Relaxed surfaces of GeZnCu4Ga2S8 (P-42m)

Miller indices refer to the conventional cell with roughly a = 5.3 Å, c = 10.5 Å. A slab's termination, or an adsorbate's site, needn't be the most stable one. Unless it was free, the lattice is the bulk crystal's, which may come from another functional.

A (001) slab (4 Cu, 2 Ga, 1 Ge, 8 S and 1 Zn atoms), relaxed in r2SCAN+rVV10 with the first 6 atoms held:
16
Lattice="5.2464 0 0 0 5.2464 0 0 0 24.7896" pbc="T T F"
S 1.278 1.278 11.068
S 3.968 3.968 11.068
Cu 2.623 0 12.371
Cu 0 2.623 12.371
S 3.929 1.317 13.69
S 1.317 3.929 13.69
Cu 0 2.623 8.042
S 3.841 1.092 8.322
S 1.406 4.155 8.322
Ge 0 0 9.718
Zn 2.623 2.623 9.667
Ga 0 0 15.06
Ga 2.623 2.623 15.075
S 1.151 1.465 16.45
S 4.096 3.782 16.45
Cu 2.623 0 16.746

A (101) slab (24 Cu, 12 Ga, 6 Ge, 48 S and 6 Zn atoms), relaxed in r2SCAN+rVV10:
96
Lattice="10.4927 0 0 0 11.8717 0 0 0 28.2588" pbc="T T F"
S 3.654 2.895 7.365
S 0.956 8.959 7.536
S 9.118 3.069 7.695
S 6.69 8.653 7.754
Zn 2.691 10.114 8.109
Ga 9.693 5.189 8.299
Cu 4.906 1.648 8.578
Cu 10.166 1.412 8.741
S 6.508 5.269 8.655
Cu 7.927 6.913 8.652
Cu 2.311 7.564 8.654
S 9.107 11.37 8.655
S 1.422 5.505 8.78
S 4.36 11.297 8.774
Ga 2.721 3.557 9.193
Ga 7.684 3.52 9.423
Ge 5.563 9.406 9.396
Ge 10.353 9.727 9.399
S 4.039 7.768 9.994
S 6.519 1.718 10.088
S 1.4 1.836 10.055
S 9.34 7.829 10.106
Cu 2.804 0.006 10.41
Cu 7.991 -0.001 10.54
Cu 5.377 5.911 10.456
Cu 0.117 5.922 10.653
S 3.956 4.255 11.103
S 1.341 10.24 11.067
S 9.167 4.223 11.176
S 6.628 10.18 11.234
Ga 0.053 2.464 11.791
Ga 5.213 2.475 11.818
Zn 2.65 8.401 11.76
Zn 7.913 8.391 11.877
S 6.54 6.584 12.34
S 3.934 0.641 12.353
S 9.208 0.673 12.357
S 1.345 6.586 12.442
Cu 2.715 4.822 12.912
Cu 7.89 4.864 12.944
Cu 0.079 10.789 12.881
Cu 5.265 10.767 12.943
S 1.362 3.111 13.573
S 6.585 3.1 13.567
S 3.98 9.01 13.578
S 9.305 9.036 13.609
Ga 2.641 1.294 14.134
Ga 7.887 1.304 14.125
Ge 5.284 7.237 14.09
Ge 0.037 7.232 14.168
S 4.058 5.434 14.65
S 9.227 5.46 14.681
S 1.339 11.369 14.691
S 6.609 11.359 14.686
Cu 0.018 3.703 15.316
Cu 2.644 9.605 15.315
Cu 7.961 9.648 15.347
Cu 5.325 3.681 15.378
S 6.591 7.883 15.816
S 3.961 1.925 15.902
S 9.181 1.957 15.906
S 1.294 7.886 15.919
Ga 10.459 0.123 16.441
Zn 2.666 6.078 16.382
Ga 5.299 0.133 16.467
Zn 7.896 6.068 16.499
S 1.381 4.289 17.025
S 3.921 10.246 17.083
S 6.587 4.23 17.192
S 9.202 10.214 17.156
Cu 5.364 8.548 17.605
Cu 2.745 2.599 17.718
Cu 8.05 2.592 17.849
Cu 0.131 8.558 17.803
S 6.647 0.762 18.204
S 1.272 0.88 18.171
S 4.093 6.64 18.153
S 9.285 6.702 18.265
Ga 2.438 10.949 18.836
Ge 5.107 4.742 18.86
Ge 0.316 5.064 18.863
Ga 7.967 10.913 19.066
Cu 4.92 1.186 19.517
S 9.607 3.173 19.485
S 6.668 8.965 19.479
S 3.861 3.1 19.604
Cu 7.558 6.905 19.605
Cu 2.681 7.557 19.607
S 1.262 9.201 19.604
Cu 10.153 0.95 19.681
Ga 4.447 9.281 19.96
Zn 7.937 4.356 20.15
S 1.443 5.816 20.505
S 3.872 11.401 20.564
S 6.202 5.51 20.723
S 8.901 11.575 20.894

A (001) slab (4 Cu, 2 Ga, 1 Ge, 8 S and 1 Zn atoms), relaxed in r2SCAN+rVV10 with the first 8 atoms held:
16
Lattice="5.2464 0 0 0 5.2464 0 0 0 23.4707" pbc="T T F"
Ge 0 0 9.72
Zn 2.623 2.623 9.72
S 1.278 1.278 11.068
S 3.968 3.968 11.068
Cu 2.623 0 12.371
Cu 0 2.623 12.371
S 3.929 1.317 13.69
S 1.317 3.929 13.69
Cu 2.623 0 7.298
Cu 0 2.623 7.298
S 3.891 1.355 8.19
S 1.355 3.891 8.19
Ga 0 0 15.141
Ga 2.623 2.623 15.149
S 1.309 1.309 16.412
S 3.937 3.937 16.412

A (102) slab (12 Cu, 6 Ga, 3 Ge, 24 S and 3 Zn atoms), relaxed in r2SCAN+rVV10 with the first 16 atoms held:
48
Lattice="5.2464 0 0 0 14.9503 0 0 0 23.5395" pbc="T T F"
S 3.968 2.047 10.807
Ge 0 3.904 10.843
Cu 0 7.633 10.834
S 3.929 9.489 10.83
Ga 0 11.379 10.843
Cu 0 0.175 10.851
S 3.968 5.761 10.878
S 3.929 13.269 10.856
S 1.278 0.159 12.723
Zn 2.623 2.063 12.711
S 1.278 3.967 12.699
Cu 2.623 5.792 12.703
S 1.317 7.656 12.69
Ga 2.623 9.538 12.711
S 1.317 11.42 12.732
Cu 2.623 13.284 12.72
S 3.926 2.068 6.8
S 3.997 9.541 6.755
S 3.853 5.856 7.014
S 3.864 13.285 7.063
Ga 4.86 0.286 7.644
Cu 4.794 3.946 7.561
Cu 4.897 11.372 7.556
Ge 4.687 7.755 7.816
Cu 2.843 2.015 8.806
Cu 2.893 9.42 8.771
S 1.399 0.2 9.031
S 1.271 3.776 8.979
Zn 2.576 5.656 8.97
S 1.349 7.699 8.974
S 1.366 11.27 8.958
Ga 2.606 13.184 8.967
S 3.999 5.764 14.534
S 4.026 13.265 14.523
Ge 5.219 0.226 14.595
S 4.015 2.134 14.58
Ga 5.201 7.744 14.586
S 3.954 9.652 14.564
Cu 0.208 3.947 14.769
Cu 0.213 11.441 14.805
Cu 2.275 2.133 15.921
Ga 2.228 5.758 15.937
Cu 2.226 9.635 15.96
Zn 2.256 13.199 16.006
S 1.18 0.249 16.437
S 1.221 7.689 16.465
S 1.349 3.946 16.728
S 1.269 11.406 16.78

A (110) slab (12 Cu, 6 Ga, 3 Ge, 24 S and 3 Zn atoms), relaxed in r2SCAN+rVV10 with the first 16 atoms held:
48
Lattice="7.4195 0 0 0 10.6496 0 0 0 23.4615" pbc="T T F"
S 3.71 1.348 10.78
Cu 1.855 2.65 10.827
Cu 5.565 2.65 10.827
S 0 6.68 10.819
S 3.71 6.68 10.835
Cu 1.855 7.999 10.827
Cu 5.565 7.999 10.827
S 0 1.348 10.874
Ge 0 0 12.682
Zn 3.71 0 12.682
S 1.863 3.969 12.682
S 5.557 3.969 12.682
Ga 0 5.325 12.682
Ga 3.71 5.325 12.682
S 1.808 9.302 12.682
S 5.612 9.302 12.682
S 0 1.244 6.862
S 3.71 6.526 6.99
S 3.71 1.281 7.095
S 0 6.675 7.055
Cu 1.769 2.303 7.566
Cu 5.651 2.303 7.566
Cu 1.915 7.653 7.591
Cu 5.504 7.653 7.591
Zn 0 0.124 8.812
Ge 3.71 0.048 8.924
Ga 0 5.4 8.874
Ga 3.71 5.369 8.89
S 1.842 4.008 8.997
S 5.578 4.008 8.997
S 1.888 9.361 8.994
S 5.532 9.361 8.994
S 0 1.334 14.519
S 3.71 1.321 14.563
Cu 1.923 2.733 14.642
Cu 5.497 2.733 14.642
S 0 6.643 14.571
S 3.71 6.617 14.572
Cu 1.872 8.098 14.636
Cu 5.547 8.098 14.636
Ga 3.71 4.707 15.768
Ga 0 4.834 15.867
Zn 0 10.189 16.042
S 1.962 9.256 16.565
S 5.458 9.256 16.565
Ge 3.71 0.199 16.721
S 1.835 3.854 16.703
S 5.585 3.854 16.703

A (102) slab (24 Cu, 12 Ga, 6 Ge, 48 S and 6 Zn atoms), relaxed in r2SCAN+rVV10:
96
Lattice="10.4927 0 0 0 14.9503 0 0 0 25.3937" pbc="T T F"
S 1.391 3.92 6.87
S 1.282 11.348 6.864
S 1.2 0.133 7.076
S 1.169 7.57 7.105
Cu 2.324 5.748 7.616
Zn 2.26 9.516 7.588
Cu 2.177 13.167 7.596
Ga 2.124 2.052 7.663
Ge 5.688 7.609 8.596
Cu 0.042 11.288 8.731
S 4.143 2.041 8.786
Cu 0.117 3.811 8.76
Ga 10.328 0.153 8.946
S 9.176 2.05 8.856
S 9.218 5.712 8.86
S 4.097 5.81 8.898
Ge 10.415 7.587 8.948
S 4.086 9.392 8.92
S 9.193 9.433 8.886
S 9.132 13.159 8.868
S 3.912 13.161 8.988
Cu 5.03 3.93 9.469
Cu 4.987 11.295 9.455
Ga 4.876 0.117 9.704
Cu 2.765 1.991 10.725
Zn 2.698 5.795 10.748
Cu 7.982 9.397 10.75
Cu 2.706 9.455 10.739
S 1.353 0.167 10.81
Cu 8.106 2.086 10.788
S 1.355 3.842 10.76
Zn 7.985 5.817 10.78
S 1.295 7.649 10.813
S 6.575 7.64 10.811
S 1.268 11.268 10.765
Ga 7.993 13.181 10.792
S 6.754 0.203 10.897
S 6.673 3.847 10.926
S 6.665 11.314 10.875
Ga 2.507 13.156 10.878
S 4.041 2.087 12.642
Ge 0.114 3.884 12.637
Cu 0.079 0.175 12.716
Cu 5.287 0.175 12.654
S 9.296 2.042 12.703
S 4.05 5.766 12.69
Cu 0.04 7.633 12.74
Cu 5.325 7.633 12.677
S 3.98 9.496 12.656
S 9.186 9.477 12.714
Ga 0.026 11.356 12.682
Ga 5.272 11.402 12.711
S 3.939 13.281 12.68
S 9.226 13.262 12.738
Ge 5.361 3.924 12.757
S 9.288 5.721 12.752
S 1.426 3.961 14.468
S 1.508 7.605 14.497
Ga 7.754 9.602 14.516
S 1.418 11.444 14.519
S 1.329 0.168 14.583
S 6.541 0.159 14.581
Zn 2.739 1.991 14.614
Zn 7.944 2.013 14.645
S 6.602 3.966 14.634
Cu 2.86 5.721 14.606
S 6.599 7.641 14.584
Ga 2.747 9.578 14.602
S 6.514 11.491 14.629
Cu 2.736 13.361 14.644
Cu 8.012 5.817 14.669
Cu 7.952 13.303 14.655
Ga 10.122 7.691 15.69
Cu 10.276 3.878 15.925
Cu 10.234 11.463 15.939
Ge 5.169 0.221 16.446
Ga 5.082 7.655 16.448
S 9.158 9.597 16.405
S 9.343 1.998 16.496
S 3.971 2.096 16.534
S 3.93 5.758 16.538
S 3.885 9.6 16.526
S 3.947 13.325 16.508
S 9.332 13.366 16.474
Cu 5.364 3.997 16.634
S 9.389 5.767 16.607
Cu 5.288 11.47 16.662
Ge 0.441 0.199 16.798
Ga 7.371 5.756 17.731
Cu 7.57 2.06 17.778
Cu 7.423 9.591 17.798
Zn 7.506 13.242 17.805
S 6.415 0.237 18.289
S 6.446 7.675 18.318
S 6.637 3.888 18.524
S 6.529 11.41 18.53

A (110) slab (24 Cu, 12 Ga, 6 Ge, 48 S and 6 Zn atoms), relaxed in r2SCAN+rVV10 with the first 48 atoms held:
96
Lattice="7.4195 0 0 0 21.2992 0 0 0 25.3635" pbc="T T F"
S 3.71 1.348 10.78
Cu 1.855 2.65 10.827
Cu 5.565 2.65 10.827
S 0 6.68 10.819
S 3.71 6.68 10.835
Cu 1.855 7.999 10.827
Cu 5.565 7.999 10.827
S 3.71 11.998 10.78
Cu 1.855 13.3 10.827
Cu 5.565 13.3 10.827
S 0 17.33 10.819
S 3.71 17.33 10.835
Cu 1.855 18.649 10.827
Cu 5.565 18.649 10.827
S 0 1.348 10.874
S 0 11.998 10.874
Ge 0 0 12.682
Zn 3.71 0 12.682
S 1.863 3.969 12.682
S 5.557 3.969 12.682
Ga 0 5.325 12.682
Ga 3.71 5.325 12.682
S 1.808 9.302 12.682
S 5.612 9.302 12.682
Ge 0 10.65 12.682
Zn 3.71 10.65 12.682
S 1.863 14.619 12.682
S 5.557 14.619 12.682
Ga 0 15.974 12.682
Ga 3.71 15.974 12.682
S 1.808 19.951 12.682
S 5.612 19.951 12.682
S 0 1.348 14.489
Cu 1.855 2.65 14.537
Cu 5.565 2.65 14.537
S 0 6.68 14.545
S 3.71 6.68 14.529
Cu 1.855 7.999 14.537
Cu 5.565 7.999 14.537
S 0 11.998 14.489
Cu 1.855 13.3 14.537
Cu 5.565 13.3 14.537
S 0 17.33 14.545
S 3.71 17.33 14.529
Cu 1.855 18.649 14.537
Cu 5.565 18.649 14.537
S 3.71 1.348 14.584
S 3.71 11.998 14.584
S 0 1.215 6.971
S 3.71 6.49 6.98
S 0 6.655 7.046
S 3.71 1.206 7.157
Cu 1.797 2.254 7.626
Cu 5.622 2.254 7.626
Cu 1.92 7.622 7.589
Cu 5.499 7.622 7.589
Ge 3.71 11.026 8.612
S 1.846 14.526 8.737
S 5.573 14.526 8.737
Ga 0 5.393 8.873
Ga 3.71 5.359 8.894
S 1.987 9.371 8.941
S 5.432 9.371 8.941
S 1.917 19.879 8.914
S 5.502 19.879 8.914
Zn 0 21.246 8.857
S 1.841 4.005 9.003
S 5.579 4.005 9.003
Ge 3.71 21.207 8.97
Zn 0 10.259 9.369
Ga 0 15.531 9.51
Ga 3.71 15.494 9.55
Ga 3.71 4.845 15.813
Ga 0 4.881 15.853
Zn 0 20.909 15.994
S 1.917 9.23 16.449
S 5.502 9.23 16.449
Ge 3.71 10.557 16.393
S 1.841 14.655 16.36
S 5.579 14.655 16.36
S 1.987 20.021 16.422
S 5.432 20.021 16.422
Zn 0 10.596 16.506
Ga 0 16.043 16.491
Ga 3.71 16.008 16.469
S 1.846 3.876 16.627
S 5.573 3.876 16.627
Ge 3.71 0.377 16.752
Cu 1.797 12.904 17.737
Cu 5.622 12.904 17.737
Cu 1.92 18.272 17.774
Cu 5.499 18.272 17.774
S 3.71 11.856 18.206
S 0 17.304 18.318
S 0 11.864 18.393
S 3.71 17.14 18.384
